Relaxed structures: P6/mmm NdGa2(0001) on P42/n Ag4SiO4(101)

4 cells of NdGa2(0001) on 1 of Ag4SiO4(101), with [1-100] along [010]; the film is strained by +3.4% and +0.9% in the plane and −2.3% along its normal. The learned potential PET-MAD placed the film on the substrate, for up to three pairs of terminations. DFT then relaxed up to 6 Å on each side of the interface, with the rest of the substrate held and the rest of the film rigid, and the same atoms of each slab alone.

The interface (48 Ag, 24 Ga, 12 Nd, 48 O and 12 Si atoms), relaxed in r2SCAN+rVV10:
144
Lattice="7.3961 0 0 0 8.7504 0 0 0 48" pbc="T T F"
Ag 6.712 8.604 6.502
O 0.667 3.166 6.653
Ag 1.577 1.387 6.838
O 2.452 8.267 6.997
O 4.871 0.406 7.513
Ag 1.083 6.804 7.487
Ag 4.123 2.648 7.668
O 7.098 5.382 7.91
Si 0.122 3.794 8.036
Si 3.706 8.124 8.072
O 4.222 6.611 8.159
O 6.191 2.985 8.565
Ag 2.97 5.006 8.712
Ag 6.347 0.577 9.131
O 1.305 3.734 9.21
O 3.192 8.706 9.533
Ag 2.32 1.918 9.618
Ag 6.059 6.109 9.679
Ag 5.09 3.403 10.34
O 0.46 0.684 10.62
Ag 1.295 7.472 10.731
O 2.426 5.729 11.069
Ag 4.45 0.204 11.249
Ag 0.807 4.42 11.543
O 4.973 6.487 11.525
O 6.903 2.802 11.97
Si 0 1.245 12.082
Si 3.698 5.62 12.082
O 4.191 4.064 12.194
O 6.14 0.334 12.602
Ag 2.895 2.44 12.607
Ag 6.593 6.607 12.937
O 1.256 1.167 13.129
O 3.205 6.187 13.537
Ag 2.408 8.172 13.465
Ag 6.106 3.588 13.795
Ag 4.989 0.779 14.323
O 0.493 6.93 14.581
Ag 1.29 4.945 14.653
O 2.442 3.2 14.988
Ag 4.501 6.51 15.18
Ag 0.803 1.926 15.51
O 4.954 4.033 15.515
O 6.903 0.303 15.923
Si 3.698 3.121 16.035
Si 0 7.497 16.035
O 4.191 1.565 16.147
O 6.14 6.585 16.555
Ag 2.895 8.692 16.559
Ag 6.593 4.108 16.89
O 1.256 7.418 17.081
Ag 2.408 5.673 17.417
O 3.205 3.688 17.489
Ag 6.106 1.089 17.747
Ag 4.989 7.03 18.275
O 0.493 4.431 18.533
Ag 1.29 2.446 18.605
O 2.442 0.701 18.941
Ag 4.501 4.011 19.133
O 4.954 1.534 19.468
Ag 0.803 8.178 19.463
O 6.903 6.555 19.875
Si 3.698 0.623 19.987
Si 0 4.998 19.987
O 4.191 7.816 20.099
O 6.14 4.086 20.507
Ag 2.895 6.193 20.512
Ag 6.593 1.609 20.842
O 1.256 4.919 21.034
O 3.205 1.189 21.442
Ag 2.408 3.174 21.369
Ag 6.106 7.341 21.7
Ag 4.989 4.531 22.228
O 0.493 1.933 22.485
Ag 1.29 8.698 22.558
O 2.442 6.953 22.893
Ag 4.501 1.512 23.085
Ag 0.803 5.679 23.415
O 4.954 7.786 23.42
O 6.903 4.056 23.828
Si 0 2.499 23.94
Si 3.698 6.874 23.94
O 4.191 5.317 24.052
Ag 2.826 3.794 24.445
O 6.158 1.589 24.514
Ag 6.808 7.983 24.794
O 1.331 2.408 24.923
Ag 2.179 0.504 25.338
O 3.259 7.399 25.433
Ag 6.129 5.402 25.685
Ag 1.356 6.331 26.018
Ag 5.402 0.864 26.591
Ag 0.711 3.785 26.784
O 0.424 1.492 27.439
Ag 4.444 6.907 27.432
O 4.962 4.382 27.714
Ag 7.08 7.608 27.691
Ag 2.698 0.048 28.126
O 4.312 1.822 28.368
Si 3.912 3.391 28.448
O 2.354 3.811 28.408
Ag 1.816 6.155 28.736
Si 0.314 1.648 29.01
O 7.062 3.042 29.628
Nd 6.031 5.137 29.649
O 6.822 0.425 29.695
O 1.729 1.479 29.858
O 4.212 3.679 30.099
Ag 3.933 7.314 30.242
Nd 5.114 1.574 30.736
Nd 1.85 3.65 30.802
Nd 1.162 8.252 31.034
Ga 0.169 5.785 32.738
Ga 3.924 8.001 32.807
Ga 6.39 3.632 33.148
Ga 2.705 1.441 33.224
Ga 0.183 1.479 33.199
Ga 2.664 5.828 33.202
Ga 3.917 3.618 33.285
Ga 6.371 7.997 33.259
Nd 5.152 1.42 35.199
Nd 1.423 3.63 35.188
Nd 5.161 5.819 35.153
Nd 1.466 7.983 35.162
Ga 0.213 1.434 37.255
Ga 2.683 1.432 37.256
Ga 3.911 3.622 37.255
Ga 6.381 3.619 37.256
Ga 0.213 5.809 37.255
Ga 2.683 5.807 37.256
Ga 3.911 7.997 37.255
Ga 6.381 7.994 37.256
Nd 5.152 1.433 39.449
Nd 1.454 3.62 39.449
Nd 5.152 5.808 39.449
Nd 1.454 7.996 39.449
Ga 0.21 1.424 41.292
Ga 2.687 1.424 41.29
Ga 3.909 3.612 41.292
Ga 6.385 3.612 41.29
Ga 0.21 5.799 41.292
Ga 2.687 5.8 41.29
Ga 3.909 7.987 41.292
Ga 6.385 7.987 41.29

The strained slab of P6/mmm NdGa2(0001) alone (24 Ga and 12 Nd atoms), relaxed in r2SCAN+rVV10:
36
Lattice="7.3961 0 0 0 8.7504 0 0 0 24" pbc="T T F"
Nd 5.144 1.407 7.105
Nd 1.448 3.595 7.106
Nd 5.144 5.787 7.106
Nd 1.448 7.974 7.105
Ga 0.207 1.409 8.937
Ga 3.905 3.597 8.936
Ga 0.207 5.784 8.935
Ga 3.905 7.972 8.938
Ga 2.691 1.409 8.956
Ga 6.389 3.597 8.955
Ga 2.691 5.785 8.956
Ga 6.389 7.972 8.957
Nd 5.151 1.41 11.113
Nd 1.453 3.597 11.113
Nd 5.151 5.785 11.112
Nd 1.453 7.972 11.113
Ga 0.215 1.411 13.14
Ga 2.686 1.408 13.141
Ga 3.913 3.598 13.14
Ga 6.384 3.596 13.141
Ga 0.215 5.786 13.14
Ga 2.686 5.783 13.141
Ga 3.913 7.973 13.14
Ga 6.384 7.971 13.141
Nd 5.154 1.409 15.334
Nd 1.456 3.597 15.334
Nd 5.154 5.785 15.334
Nd 1.456 7.972 15.334
Ga 0.212 1.401 17.177
Ga 2.689 1.401 17.175
Ga 3.911 3.588 17.177
Ga 6.387 3.588 17.175
Ga 0.212 5.776 17.177
Ga 2.689 5.776 17.175
Ga 3.911 7.963 17.177
Ga 6.387 7.963 17.175

The interface (48 Ag, 24 Ga, 12 Nd, 48 O and 12 Si atoms), relaxed in r2SCAN+rVV10:
144
Lattice="7.3961 0 0 0 8.7504 0 0 0 50.4" pbc="T T F"
O 0.759 3.264 7.66
Ag 1.616 1.443 7.843
Ag 5.052 5.008 7.894
O 2.464 8.317 8.014
O 4.976 0.315 8.515
Ag 4.138 2.467 8.606
Ag 0.98 6.978 8.594
O 7.091 5.389 8.921
Si 0.152 3.791 9.046
Si 3.741 8.165 9.048
O 4.182 6.602 9.183
O 6.176 2.993 9.479
Ag 2.92 4.978 9.748
Ag 6.529 0.443 9.927
O 1.25 3.72 10.274
O 3.211 8.69 10.533
Ag 2.342 1.916 10.642
Ag 6.147 6.161 10.748
Ag 5.088 3.384 11.289
O 0.452 0.692 11.576
Ag 1.316 7.492 11.687
O 2.425 5.73 12.035
Ag 4.534 0.236 12.151
O 4.966 6.502 12.509
Ag 0.804 4.439 12.575
O 6.903 2.802 12.935
Si 0 1.245 13.047
Si 3.698 5.62 13.047
O 4.191 4.064 13.159
O 6.14 0.334 13.567
Ag 2.895 2.44 13.572
Ag 6.593 6.607 13.902
O 1.256 1.167 14.094
Ag 2.408 8.172 14.429
O 3.205 6.187 14.501
Ag 6.106 3.588 14.759
Ag 4.989 0.779 15.287
O 0.493 6.93 15.545
Ag 1.29 4.945 15.617
O 2.442 3.2 15.953
Ag 4.501 6.51 16.145
Ag 0.803 1.926 16.475
O 4.954 4.033 16.48
O 6.903 0.303 16.888
Si 3.698 3.121 17
Si 0 7.497 17
O 4.191 1.565 17.112
O 6.14 6.585 17.52
Ag 2.895 8.692 17.524
Ag 6.593 4.108 17.854
O 1.256 7.418 18.046
Ag 2.408 5.673 18.382
O 3.205 3.688 18.454
Ag 6.106 1.089 18.712
Ag 4.989 7.03 19.24
O 0.493 4.431 19.498
Ag 1.29 2.446 19.57
O 2.442 0.701 19.906
Ag 4.501 4.011 20.097
O 4.954 1.534 20.432
Ag 0.803 8.178 20.427
O 6.903 6.555 20.84
Si 3.698 0.623 20.952
Si 0 4.998 20.952
O 4.191 7.816 21.064
O 6.14 4.086 21.472
Ag 2.895 6.193 21.477
Ag 6.593 1.609 21.807
O 1.256 4.919 21.998
Ag 2.408 3.174 22.334
O 3.205 1.189 22.406
Ag 6.106 7.341 22.664
Ag 4.989 4.531 23.192
O 0.493 1.933 23.45
Ag 1.29 8.698 23.522
O 2.442 6.953 23.858
Ag 4.501 1.512 24.05
Ag 0.803 5.679 24.38
O 4.954 7.786 24.385
O 6.903 4.056 24.792
Si 0 2.499 24.904
Si 3.698 6.874 24.904
O 4.191 5.317 25.017
O 6.172 1.551 25.444
Ag 2.842 3.787 25.588
Ag 6.814 8.037 25.741
O 1.241 2.446 25.986
Ag 2.426 0.625 26.133
O 3.256 7.375 26.403
Ag 6.071 5.266 26.469
Ag 4.857 2.319 27.116
Ag 1.141 6.514 27.188
Ag 7.155 3.422 28.117
Ag 0.633 0.337 28.294
Ag 5.912 7.177 28.254
Ag 2.517 2.404 28.53
O 1.627 4.638 28.512
Ag 3.286 8.564 28.719
O 5.7 0.656 28.813
Ag 4.695 4.536 28.762
Si 1.849 4.936 30.082
O 3.303 5.647 30.27
Si 5.763 1.071 30.366
O 5.109 2.516 30.798
O 1.828 3.476 30.886
O 0.653 5.769 30.859
O 7.285 1.199 30.963
O 5.028 8.608 31.242
Nd 7.058 3.555 31.847
Nd 0.047 7.779 31.898
Nd 3.224 2.005 32.001
Nd 3.816 6.805 32.091
Ga 5.967 6.189 34.123
Ga 2.204 8.463 34.082
Ga 2.198 4.04 34.315
Ga 4.669 4.031 34.314
Ga 0.951 1.882 34.441
Ga 5.871 1.864 34.376
Ga 1.054 6.216 34.539
Ga 4.707 8.429 34.703
Nd 3.434 1.894 36.428
Nd 7.135 4.061 36.399
Nd 3.484 6.207 36.414
Nd 7.209 8.427 36.396
Ga 0.999 1.862 38.492
Ga 5.925 1.865 38.491
Ga 4.697 4.05 38.492
Ga 2.227 4.053 38.491
Ga 0.999 6.237 38.492
Ga 5.925 6.24 38.491
Ga 2.227 8.428 38.491
Ga 4.697 8.425 38.492
Nd 3.467 1.864 40.686
Nd 7.166 4.051 40.686
Nd 3.467 6.239 40.686
Nd 7.166 8.426 40.686
Ga 1.003 1.855 42.526
Ga 5.922 1.855 42.529
Ga 2.224 4.043 42.529
Ga 4.701 4.043 42.526
Ga 1.003 6.23 42.526
Ga 5.922 6.23 42.529
Ga 2.224 8.418 42.529
Ga 4.701 8.418 42.526
